Relaxed point defects in GeSi15C16 (Pmm2)

Each is one defect in a periodic cell, named by the atoms that it adds and removes. Nearby atoms may have rearranged, and its site needn't be the most stable one. Unless it was free, the lattice is the bulk crystal's, which may come from another functional.

One C vacancy (C63Ge4Si60, charge +2), loosely relaxed in r2SCAN+rVV10:
127
Lattice="-6.1737 0 8.7295 6.1737 0 8.7295 0 12.3485 0" pbc="T T T"
Si -1.549 1.574 2.204
Si 1.543 4.659 2.194
Si 1.543 7.691 2.195
Si -1.55 10.775 2.205
Si 1.543 1.73 2.305
Si 1.544 10.619 2.306
C 0.001 1.544 3.285
C -0.001 4.639 3.266
C -0.001 7.711 3.267
C 0.001 10.806 3.285
Si 0.006 0.001 4.389
Si 3.08 0.001 4.389
Si 0.002 3.126 4.382
Si 3.085 3.127 4.382
Si -0.002 6.174 4.372
Si 3.088 6.174 4.373
Si 0.001 9.224 4.382
Si 3.085 9.223 4.383
C -1.549 3.101 5.444
C 1.543 3.11 5.45
C -1.549 9.248 5.445
C 1.543 9.24 5.45
C -1.545 0 5.456
C 1.543 0 5.468
C -1.546 6.174 5.451
C 1.543 6.175 5.454
Si -1.539 1.561 6.524
Si 1.543 1.571 6.531
Si -1.541 4.642 6.548
Si 4.627 4.641 6.549
Si -1.541 7.707 6.548
Si 4.627 7.707 6.548
Si -1.539 10.788 6.525
Si 1.543 10.779 6.532
Si 1.543 4.645 6.557
Si 1.543 7.705 6.558
C -3.106 1.611 7.598
C -0.005 1.61 7.595
C 3.091 1.609 7.595
C -3.088 4.642 7.632
C -0.002 4.643 7.637
C 3.088 4.643 7.637
C -3.088 7.706 7.633
C -0.002 7.706 7.638
C 3.088 7.706 7.638
C -3.106 10.737 7.599
C -0.005 10.739 7.596
C 3.091 10.74 7.596
Ge -6.132 0 8.714
Ge -3.124 0 8.715
Ge -0.013 0.001 8.718
Ge 3.097 0 8.718
Si -3.074 3.116 8.721
Si 0.003 3.11 8.727
Si 3.084 3.109 8.727
Si 6.161 3.117 8.721
Si -3.082 6.174 8.727
Si 0.002 6.174 8.732
Si 3.085 6.174 8.732
Si 6.169 6.174 8.727
Si -3.074 9.232 8.721
Si 0.003 9.239 8.728
Si 3.083 9.239 8.728
Si 6.161 9.231 8.721
C -4.631 3.094 9.807
C -1.545 3.09 9.818
C 1.544 3.088 9.819
C 4.632 3.091 9.818
C -4.63 6.173 9.812
C -1.545 6.174 9.816
C 1.543 6.174 9.817
C 4.632 6.175 9.816
C -4.63 9.255 9.806
C -1.545 9.258 9.819
C 1.543 9.261 9.82
C 4.632 9.259 9.818
C -1.594 0 9.926
C 1.542 0 9.915
C 4.683 0 9.923
Si -1.538 1.574 10.934
Si 1.543 1.566 10.937
Si -1.539 4.639 10.908
Si 1.543 4.637 10.907
Si 4.625 4.64 10.909
Si -1.539 7.708 10.909
Si 1.543 7.712 10.908
Si 4.626 7.709 10.909
Si -1.537 10.775 10.935
Si 1.543 10.783 10.937
C -3.089 1.544 12.015
C -0.005 1.555 12.015
C 3.091 1.554 12.014
C -3.086 4.639 11.996
C -0.001 4.638 11.992
C 3.087 4.638 11.993
C -3.086 7.71 11.997
C -0.001 7.711 11.993
C 3.087 7.711 11.993
C -3.088 10.806 12.016
C -0.004 10.794 12.016
C 3.091 10.795 12.015
Si 0.001 0 13.092
Si 3.085 0 13.092
Si 0.001 3.108 13.085
Si 3.086 3.107 13.085
Si 0 6.174 13.089
Si 3.086 6.174 13.089
Si 0.001 9.241 13.086
Si 3.086 9.242 13.085
C -1.542 0 14.186
C 1.543 0 14.186
C -1.538 3.103 14.173
C 1.543 3.113 14.163
C -1.542 6.174 14.181
C 1.543 6.174 14.176
C -1.538 9.247 14.174
C 1.544 9.236 14.163
Si 1.544 1.576 15.23
Si 1.543 10.772 15.23
Si -1.548 1.562 15.253
Si 1.543 4.641 15.27
Si 1.544 7.707 15.271
Si -1.548 10.787 15.254
C 0.019 1.612 16.327
C 0.019 10.736 16.329
C 0.001 4.643 16.361
C 0.001 7.706 16.361

One C vacancy (C63Ge4Si60), loosely relaxed in r2SCAN+rVV10:
127
Lattice="-6.1737 0 8.7295 6.1737 0 8.7295 0 12.3485 0" pbc="T T T"
Si -1.512 1.557 2.21
Si -1.536 4.632 2.175
Si 1.543 4.598 2.19
Si -1.536 7.716 2.175
Si 1.543 7.753 2.191
Si -1.512 10.792 2.209
Si 1.543 1.406 2.346
Si 1.543 10.943 2.346
C -0.024 1.554 3.349
C 0.001 4.633 3.271
C 0.001 7.717 3.271
C -0.025 10.794 3.349
Si -3.084 0 4.361
Si -0.021 0 4.416
Si 3.107 0 4.415
Si 0 3.113 4.383
Si 3.086 3.113 4.382
Si 0.003 6.175 4.365
Si 3.083 6.174 4.365
Si 0 9.236 4.383
Si 3.087 9.236 4.382
C -1.549 3.117 5.443
C -1.549 9.231 5.444
C -1.56 0.001 5.477
C 1.544 0.001 5.48
C 1.543 3.112 5.46
C -1.548 6.174 5.454
C 1.544 6.174 5.459
C 1.544 9.237 5.46
Si -1.549 1.574 6.519
Si 1.543 1.567 6.54
Si -1.549 10.775 6.518
Si 1.543 10.781 6.539
Si -1.551 4.638 6.555
Si 1.543 4.64 6.559
Si -1.551 7.711 6.555
Si 1.543 7.709 6.559
C -3.095 1.635 7.55
C -3.096 10.716 7.549
C -0.012 1.611 7.597
C 3.098 1.61 7.596
C -3.099 4.638 7.646
C -0.005 4.644 7.642
C 3.092 4.643 7.642
C -3.099 7.71 7.645
C -0.005 7.706 7.641
C 3.092 7.706 7.641
C -0.012 10.738 7.596
C 3.098 10.739 7.596
Ge -5.978 0.001 8.626
Ge -3.284 0.001 8.628
Ge -0.056 0 8.726
Ge 3.138 0 8.727
Si -6.162 3.084 8.731
Si -3.098 3.083 8.729
Si -0.007 3.105 8.731
Si 3.093 3.104 8.731
Si -6.164 6.174 8.735
Si -3.097 6.174 8.734
Si -0.005 6.175 8.734
Si 3.092 6.174 8.733
Si -0.007 9.244 8.731
Si 3.094 9.245 8.73
Si -6.162 9.265 8.729
Si -3.099 9.266 8.729
C -4.629 2.978 9.846
C -1.554 3.082 9.82
C 1.543 3.088 9.817
C 4.64 3.082 9.82
C -4.63 6.173 9.83
C -1.551 6.174 9.816
C 1.544 6.174 9.814
C 4.637 6.174 9.816
C -1.554 9.266 9.819
C 1.544 9.261 9.816
C 4.641 9.267 9.819
C -4.63 9.369 9.842
C -1.684 0 9.895
C 1.541 0 9.901
C 4.769 0.001 9.893
Si -1.575 1.557 10.939
Si 1.542 1.559 10.932
Si -1.55 4.633 10.905
Si 1.543 4.635 10.904
Si -1.55 7.716 10.905
Si 1.543 7.713 10.903
Si -1.574 10.79 10.939
Si 1.543 10.789 10.931
C -0.011 1.549 12.002
C 3.096 1.549 12.002
C -3.088 4.633 11.999
C -0.005 4.64 11.984
C 3.092 4.641 11.983
C -3.088 7.716 11.999
C -0.005 7.708 11.983
C 3.092 7.708 11.982
C -0.01 10.8 12.002
C 3.097 10.8 12.001
C -3.063 1.554 12.078
C -3.062 10.794 12.077
Si -0.004 0 13.091
Si -0.008 3.107 13.075
Si 3.095 3.107 13.074
Si -0.002 6.174 13.086
Si 3.088 6.174 13.085
Si -0.008 9.241 13.075
Si 3.095 9.242 13.074
C 1.544 3.123 14.137
C 1.544 9.227 14.136
C -1.527 0.001 14.207
C 1.544 0.001 14.171
C -1.538 3.116 14.173
C -1.54 6.174 14.184
C 1.544 6.174 14.173
C -1.538 9.232 14.173
Si -1.538 1.574 15.249
Si 1.543 1.593 15.207
Si -1.538 10.775 15.249
Si 1.543 10.756 15.206
Si -1.536 4.637 15.285
Si 1.543 4.637 15.27
Si -1.535 7.711 15.284
Si 1.543 7.711 15.269
C 0.008 1.636 16.279
C 0.008 10.714 16.279
C 0.012 4.638 16.376
C 0.012 7.71 16.375

One C vacancy (C63Ge4Si60, charge -2), loosely relaxed in r2SCAN+rVV10:
127
Lattice="-6.1737 0 8.7295 6.1737 0 8.7295 0 12.3485 0" pbc="T T T"
Si -1.504 1.562 2.212
Si -1.532 4.635 2.176
Si 1.545 4.607 2.185
Si -1.531 7.712 2.179
Si 1.541 7.741 2.188
Si -1.503 10.79 2.212
Si 1.537 1.425 2.305
Si 1.55 10.918 2.308
C 0.003 4.635 3.272
C 0.002 7.716 3.275
C -0.018 10.79 3.35
C -0.022 1.563 3.35
Si -3.083 0 4.364
Si -0.013 0 4.402
Si 3.1 0 4.402
Si 0.002 3.114 4.379
Si 3.082 3.115 4.378
Si 0.002 6.175 4.363
Si 3.085 6.173 4.363
Si 0.003 9.238 4.379
Si 3.085 9.238 4.381
C -1.547 3.117 5.447
C -1.551 9.23 5.441
C -1.555 0 5.475
C 1.543 0.001 5.479
C 1.543 3.111 5.459
C -1.547 6.173 5.451
C 1.543 6.174 5.457
C 1.543 9.237 5.461
Si -1.557 1.574 6.523
Si 1.543 1.566 6.539
Si -1.554 10.773 6.521
Si 1.544 10.781 6.538
Si -1.556 4.639 6.554
Si 1.544 4.639 6.557
Si -1.556 7.707 6.553
Si 1.543 7.709 6.557
C -3.096 1.627 7.556
C -0.013 1.61 7.597
C 3.099 1.61 7.597
C -3.1 4.641 7.641
C -0.005 4.644 7.639
C 3.092 4.644 7.64
C -3.098 7.708 7.642
C -0.006 7.706 7.639
C 3.093 7.706 7.639
C -3.094 10.716 7.559
C -0.012 10.739 7.597
C 3.099 10.74 7.599
Ge -5.942 0.012 8.656
Ge -0.063 0.001 8.73
Ge 3.147 0 8.732
Si -6.154 3.09 8.728
Si -3.106 3.09 8.73
Si -0.01 3.106 8.73
Si 3.097 3.106 8.731
Si -6.159 6.176 8.737
Si -3.102 6.173 8.737
Si -0.009 6.175 8.733
Si 3.096 6.174 8.733
Si -0.01 9.241 8.731
Si 3.096 9.244 8.732
Si -6.155 9.256 8.733
Si -3.106 9.257 8.733
Ge -3.32 12.345 8.66
C -4.63 3.021 9.843
C -1.556 3.086 9.819
C 1.543 3.086 9.812
C 4.644 3.085 9.818
C -4.631 6.173 9.833
C -1.552 6.174 9.814
C 1.543 6.174 9.811
C 4.64 6.175 9.814
C -4.631 9.32 9.844
C -1.557 9.265 9.821
C 1.543 9.262 9.814
C 4.642 9.265 9.82
C -1.688 0.002 9.899
C 1.541 0 9.9
C 4.774 0.002 9.898
Si -1.583 1.562 10.942
Si 1.542 1.56 10.934
Si -1.556 4.635 10.906
Si 1.545 4.634 10.903
Si -1.556 7.712 10.908
Si 1.543 7.713 10.903
Si -1.586 10.791 10.942
Si 1.543 10.788 10.935
C -0.013 1.549 12.001
C 3.098 1.549 12.001
C -3.09 4.635 12.001
C -0.004 4.638 11.981
C 3.091 4.638 11.981
C -3.09 7.715 12.004
C -0.004 7.709 11.98
C 3.091 7.709 11.981
C -0.013 10.8 12.001
C 3.099 10.8 12
C -3.069 1.561 12.075
C -3.065 10.789 12.085
Si -0.004 0.001 13.094
Si -0.01 3.106 13.077
Si 3.096 3.108 13.078
Si -0.005 6.175 13.083
Si 3.091 6.173 13.083
Si -0.007 9.239 13.075
Si 3.094 9.241 13.075
C 1.543 3.123 14.138
C 1.544 9.229 14.137
C -1.531 0.001 14.205
C 1.543 -0.001 14.174
C -1.542 3.119 14.175
C -1.539 6.173 14.18
C 1.543 6.176 14.17
C -1.534 9.23 14.171
Si 1.544 1.592 15.213
Si 1.544 10.755 15.218
Si -1.531 1.576 15.25
Si -1.535 4.639 15.283
Si 1.544 4.639 15.269
Si -1.53 7.707 15.282
Si 1.542 7.712 15.268
Si -1.534 10.774 15.252
C 0.008 1.634 16.279
C 0.008 10.719 16.291
C 0.014 4.642 16.37
C 0.01 7.709 16.371

One C vacancy (C63Ge4Si60, charge -1, atomic moments summing to 0.4 μB), relaxed in r2SCAN+rVV10:
127
Lattice="-6.1737 0 8.7295 6.1737 0 8.7295 0 12.3485 0" pbc="T T T"
Si -1.506 1.558 2.213
Si -1.534 4.634 2.176
Si -1.532 7.715 2.176
Si -1.504 10.792 2.212
Si 1.538 1.451 2.277
Si 1.55 10.899 2.276
C -0.02 1.566 3.346
C 0.002 4.636 3.271
C 0.003 7.714 3.271
C -0.015 10.785 3.342
Si -3.083 0 4.365
Si -0.011 0 4.395
Si 3.098 0 4.395
Si 0.002 3.111 4.38
Si 3.083 3.111 4.378
Si 0.002 6.175 4.362
Si 3.084 6.174 4.362
Si 0.003 9.24 4.378
Si 3.085 9.239 4.379
C -1.549 3.116 5.447
C -1.548 9.232 5.445
C -1.554 0 5.473
C 1.543 0 5.477
C 1.543 3.111 5.463
C -1.546 6.174 5.451
C 1.543 6.174 5.459
C 1.544 9.238 5.462
Si -1.557 1.571 6.528
Si 1.543 1.564 6.54
Si -1.556 10.777 6.526
Si 1.543 10.784 6.539
Si -1.554 4.639 6.552
Si 1.543 4.639 6.557
Si -1.553 7.709 6.551
Si 1.543 7.71 6.557
C -3.097 1.628 7.564
C -0.012 1.608 7.599
C 3.098 1.608 7.599
C -3.098 4.642 7.639
C -0.006 4.643 7.641
C 3.092 4.642 7.641
C -3.095 7.705 7.638
C -0.006 7.707 7.641
C 3.093 7.707 7.641
C -3.096 10.716 7.561
C -0.012 10.741 7.599
C 3.099 10.741 7.599
Ge -5.928 0.007 8.675
Ge -0.066 0 8.734
Ge 3.15 0 8.734
Si -6.155 3.096 8.73
Si -3.107 3.094 8.731
Si -0.01 3.103 8.732
Si 3.096 3.103 8.732
Si -6.16 6.175 8.732
Si -3.101 6.173 8.732
Si -0.007 6.174 8.731
Si 3.094 6.174 8.731
Si -0.009 9.245 8.732
Si 3.096 9.246 8.731
Si -6.155 9.254 8.73
Si -3.106 9.252 8.729
Ge -3.334 12.342 8.679
C -4.63 3.055 9.839
C -1.556 3.085 9.821
C 1.543 3.087 9.817
C 4.642 3.085 9.82
C -4.631 6.174 9.829
C -1.552 6.174 9.814
C 1.543 6.174 9.812
C 4.639 6.174 9.814
C -4.63 9.291 9.836
C -1.556 9.264 9.82
C 1.544 9.262 9.817
C 4.643 9.264 9.82
C -1.689 0 9.902
C 1.543 0 9.901
C 4.776 0.001 9.902
Si -1.583 1.557 10.942
Si 1.542 1.559 10.935
Si -4.631 4.613 10.909
Si -1.554 4.634 10.906
Si 1.543 4.635 10.904
Si -4.631 7.737 10.909
Si -1.554 7.714 10.906
Si 1.543 7.714 10.904
Si -1.581 10.791 10.943
Si 1.543 10.79 10.935
C -0.011 1.55 12.004
C 3.096 1.55 12.004
C -3.09 4.636 12
C -0.005 4.639 11.983
C 3.091 4.639 11.983
C -3.09 7.713 12
C -0.005 7.709 11.983
C 3.092 7.709 11.983
C -0.009 10.8 12.004
C 3.098 10.8 12.003
C -3.071 1.565 12.072
C -3.067 10.783 12.075
Si -0.004 0 13.095
Si -0.009 3.106 13.079
Si 3.094 3.107 13.079
Si -0.003 6.174 13.084
Si 3.09 6.174 13.084
Si -0.008 9.242 13.078
Si 3.095 9.242 13.077
C 1.543 3.121 14.14
C 1.544 9.229 14.139
C -1.533 0.001 14.203
C 1.543 0 14.176
C -1.54 3.116 14.175
C -1.541 6.174 14.18
C 1.543 6.174 14.17
C -1.537 9.233 14.176
Si 1.543 1.592 15.221
Si 1.543 10.757 15.221
Si -1.531 1.572 15.256
Si -1.534 4.639 15.281
Si 1.543 4.638 15.269
Si -1.533 7.709 15.281
Si 1.543 7.71 15.268
Si -1.531 10.778 15.257
C 0.008 1.635 16.289
C 0.01 10.719 16.293
C 0.01 4.644 16.368
C 0.009 7.707 16.368

One C vacancy (C127Ge8Si120, charge +1, atomic moments summing to 0.5 μB), relaxed in r2SCAN+rVV10:
255
Lattice="-12.3474 0 -8.7295 -12.3474 0 8.7295 0 12.3485 -8.7295" pbc="T T T"
Si -13.874 10.787 -15.25
Si -10.804 10.758 -15.142
C -15.418 10.797 -14.168
C -12.356 10.798 -14.136
C -9.252 10.798 -14.136
Si -12.349 9.231 -13.072
Si -9.259 9.231 -13.072
C -13.894 9.241 -12.005
C -10.804 9.239 -12.002
Si -10.804 4.638 -10.917
Si -13.893 7.706 -10.906
Si -10.804 7.705 -10.904
Si -16.984 10.783 -10.933
Si -13.898 10.779 -10.921
Si -10.804 10.778 -10.917
Si -7.71 10.779 -10.921
C -18.536 10.744 -9.864
C -15.445 10.741 -9.859
C -12.351 10.74 -9.857
C -9.256 10.74 -9.857
C -6.163 10.741 -9.859
C -15.431 4.639 -9.823
C -12.344 4.635 -9.821
C -9.264 4.635 -9.821
C -15.437 7.706 -9.82
C -12.348 7.703 -9.817
C -9.26 7.703 -9.817
Si -15.43 3.104 -8.733
Si -12.35 3.097 -8.737
Si -15.436 6.172 -8.731
Si -12.349 6.168 -8.73
Si -9.259 6.168 -8.73
Si -18.525 9.244 -8.733
Si -15.44 9.242 -8.729
Si -12.35 9.24 -8.727
Si -9.258 9.24 -8.727
Si -6.168 9.242 -8.729
C -10.804 3.033 -7.635
C -16.97 3.086 -7.636
C -13.884 3.083 -7.637
C -7.724 3.083 -7.637
C -16.978 6.174 -7.642
C -13.891 6.169 -7.643
C -10.804 6.154 -7.643
C -7.717 6.169 -7.643
C -23.151 9.315 -7.635
C -20.072 9.265 -7.637
C -16.986 9.262 -7.636
C -13.896 9.259 -7.637
C -10.804 9.254 -7.637
C -7.712 9.259 -7.637
C -4.622 9.263 -7.636
C -1.536 9.265 -7.637
C -13.769 0 -7.549
Si -16.976 4.635 -6.551
Si -4.632 4.635 -6.551
Si -20.063 7.714 -6.55
Si -16.98 7.713 -6.551
Si -13.895 7.71 -6.554
Si -10.804 7.704 -6.553
Si -7.713 7.71 -6.554
Si -4.628 7.713 -6.551
Si -16.964 1.559 -6.519
Si -13.874 1.561 -6.52
Si -7.734 1.561 -6.52
Si -13.893 4.634 -6.55
Si -10.804 4.622 -6.542
Si -7.715 4.634 -6.55
Si -23.151 7.726 -6.542
Si -20.082 10.787 -6.52
Si -16.991 10.79 -6.519
Si -13.899 10.788 -6.521
Si -10.804 10.786 -6.521
Si -7.709 10.788 -6.521
Si -4.616 10.79 -6.519
Si -10.804 1.59 -6.412
C -18.519 4.637 -5.464
C -15.432 4.634 -5.462
C -12.347 4.628 -5.461
C -9.261 4.628 -5.461
C -6.176 4.634 -5.462
C -21.609 7.72 -5.461
C -18.523 7.715 -5.462
C -15.436 7.711 -5.464
C -12.349 7.703 -5.47
C -9.258 7.703 -5.47
C -6.172 7.711 -5.464
C -3.085 7.715 -5.462
C -12.356 1.549 -5.407
C -9.252 1.549 -5.407
C -18.512 1.555 -5.439
C -15.418 1.551 -5.439
C -6.19 1.551 -5.439
C -18.537 10.797 -5.439
C -15.444 10.793 -5.439
C -12.351 10.789 -5.442
C -9.257 10.789 -5.442
C -6.164 10.793 -5.439
Si -18.517 0 -4.362
Si -15.43 0 -4.354
Si -6.178 0 -4.354
Si -21.604 3.11 -4.378
Si -18.518 3.104 -4.369
Si -15.432 3.103 -4.363
Si -6.176 3.103 -4.363
Si -3.09 3.104 -4.369
Si -21.607 6.175 -4.369
Si -18.521 6.174 -4.369
Si -15.435 6.174 -4.369
Si -12.348 6.173 -4.369
Si -9.26 6.173 -4.369
Si -6.173 6.174 -4.369
Si -3.087 6.174 -4.369
Si -18.523 9.245 -4.364
Si -15.437 9.244 -4.369
Si -12.351 9.238 -4.378
Si -9.257 9.238 -4.378
Si -6.171 9.244 -4.369
Si -3.085 9.245 -4.364
Si -12.353 0 -4.322
Si -9.255 0 -4.322
Si -12.349 3.117 -4.342
Si -9.259 3.117 -4.342
C -16.977 0 -3.268
C -13.896 0 -3.251
C -10.804 0 -3.25
C -7.712 0 -3.251
C -4.631 0 -3.268
C -20.066 3.107 -3.291
C -16.978 3.104 -3.284
C -13.894 3.108 -3.276
C -10.804 3.109 -3.273
C -7.714 3.108 -3.276
C -4.63 3.104 -3.284
C -23.151 6.176 -3.279
C -20.066 6.174 -3.278
C -16.978 6.174 -3.278
C -13.89 6.174 -3.278
C -10.804 6.172 -3.279
C -7.718 6.174 -3.278
C -4.63 6.174 -3.278
C -1.542 6.174 -3.278
C -20.061 9.241 -3.275
C -16.977 9.244 -3.285
C -13.889 9.241 -3.291
C -10.804 9.228 -3.306
C -7.719 9.241 -3.291
C -4.631 9.244 -3.285
Si -20.066 1.565 -2.216
Si -16.984 1.565 -2.203
Si -13.898 1.569 -2.192
Si -10.804 1.57 -2.188
Si -7.71 1.569 -2.192
Si -4.624 1.565 -2.203
Si -20.065 4.636 -2.185
Si -16.979 4.637 -2.183
Si -13.893 4.642 -2.176
Si -10.804 4.643 -2.174
Si -7.715 4.642 -2.176
Si -4.629 4.637 -2.183
Si -1.543 4.636 -2.185
Si -20.062 7.706 -2.177
Si -16.977 7.711 -2.183
Si -13.89 7.713 -2.185
Si -10.804 7.71 -2.188
Si -7.718 7.713 -2.185
Si -4.631 7.711 -2.183
Si -16.971 10.783 -2.203
Si -13.889 10.783 -2.216
Si -10.804 10.765 -2.243
Si -7.719 10.783 -2.216
C -21.622 1.618 -1.156
C -12.333 10.73 -1.156
C -9.275 10.731 -1.156
C -18.536 1.604 -1.134
C -15.445 1.607 -1.129
C -12.351 1.609 -1.128
C -9.256 1.609 -1.128
C -6.163 1.607 -1.129
C -3.072 1.605 -1.134
C -18.524 4.639 -1.093
C -15.437 4.642 -1.09
C -12.348 4.645 -1.088
C -9.26 4.645 -1.088
C -6.171 4.642 -1.09
C -18.518 7.706 -1.09
C -15.431 7.709 -1.094
C -12.344 7.714 -1.092
C -9.264 7.714 -1.092
C -6.177 7.709 -1.094
C -15.419 10.744 -1.134
Ge -24.546 0 -0.047
Ge -21.756 0 -0.047
Ge -18.582 0 0.003
Ge -15.459 0 0.009
Ge -12.354 0 0.011
Ge -9.254 0 0.011
Ge -6.149 0 0.009
Ge -3.026 0 0.003
Si -21.605 3.097 -0.008
Si -18.525 3.104 -0.003
Si -15.441 3.106 0.001
Si -12.35 3.108 0.003
Si -9.258 3.108 0.003
Si -6.168 3.106 0.001
Si -18.519 6.172 -0.001
Si -15.436 6.176 -0.001
Si -12.349 6.18 -0.001
Si -9.259 6.18 -0.001
Si -6.172 6.176 -0.001
Si -15.431 9.244 -0.003
Si -12.35 9.251 -0.007
Si -9.258 9.251 -0.007
C -16.986 3.086 1.093
C -13.896 3.089 1.092
C -10.804 3.094 1.092
C -7.712 3.089 1.092
C -16.978 6.174 1.087
C -13.891 6.18 1.086
C -10.804 6.194 1.086
C -7.717 6.18 1.086
C -20.187 0 1.18
C -17.023 0 1.185
C -13.907 0 1.187
C -10.804 0 1.187
C -7.701 0 1.187
C -4.585 0 1.185
Si -16.991 1.559 2.211
Si -13.899 1.56 2.209
Si -10.804 1.562 2.208
Si -7.709 1.56 2.209
Si -13.895 4.638 2.176
Si -10.804 4.644 2.177
Si -7.713 4.638 2.176
Si -13.892 7.714 2.179
C -15.444 1.555 3.29
C -12.351 1.559 3.287
C -9.257 1.559 3.287
C -15.436 4.637 3.265
C -12.349 4.645 3.259
C -9.259 4.645 3.26
C -12.347 7.72 3.268
Si -15.438 0 4.367
Si -12.35 0 4.358
Si -9.258 0 4.358
Si -12.351 3.11 4.351
Si -12.348 6.175 4.361
C -10.804 0 5.448
C -13.889 3.108 5.439
C -10.804 3.12 5.423
C -13.89 0 5.454
C -7.718 0 5.454
Si -13.889 1.565 6.513
Si -10.804 1.583 6.487
C -12.333 1.618 7.573
